Relaxed crystal structures

Pt2HgZn (P4/mmm), relaxed in PBE:
{"group": "P4/mmm", "cell": {"a": 2.961, "c": 7.449}, "sites": [["Hg", "1a", 0, 0, 0], ["Zn", "1b", 0, 0, 0.5], ["Pt", "2h", 0.5, 0.5, 0.2801]]}

Li2ZnSn (F-43m), relaxed in r2SCAN:
{"group": "F-43m", "cell": {"a": 6.463}, "sites": [["Zn", "4a", 0, 0, 0], ["Sn", "4c", 0.25, 0.25, 0.25], ["Li", "4b", 0.5, 0.5, 0.5], ["Li", "4d", 0.75, 0.75, 0.75]]}

Li2PtZn (F-43m), relaxed in PBEsol:
{"group": "F-43m", "cell": {"a": 5.982}, "sites": [["Zn", "4a", 0, 0, 0], ["Pt", "4c", 0.25, 0.25, 0.25], ["Li", "4b", 0.5, 0.5, 0.5], ["Li", "4d", 0.75, 0.75, 0.75]]}

Pt2BeZn (P4/mmm), relaxed in PBE:
{"group": "P4/mmm", "cell": {"a": 2.804, "c": 6.664}, "sites": [["Be", "1a", 0, 0, 0], ["Zn", "1b", 0, 0, 0.5], ["Pt", "2h", 0.5, 0.5, 0.2183]]}

MgPd2Zn (P4/mmm), relaxed in PBEsol:
{"group": "P4/mmm", "cell": {"a": 4.106, "c": 3.426}, "sites": [["Mg", "1a", 0, 0, 0], ["Zn", "1c", 0.5, 0.5, 0], ["Pd", "2e", 0, 0.5, 0.5]]}
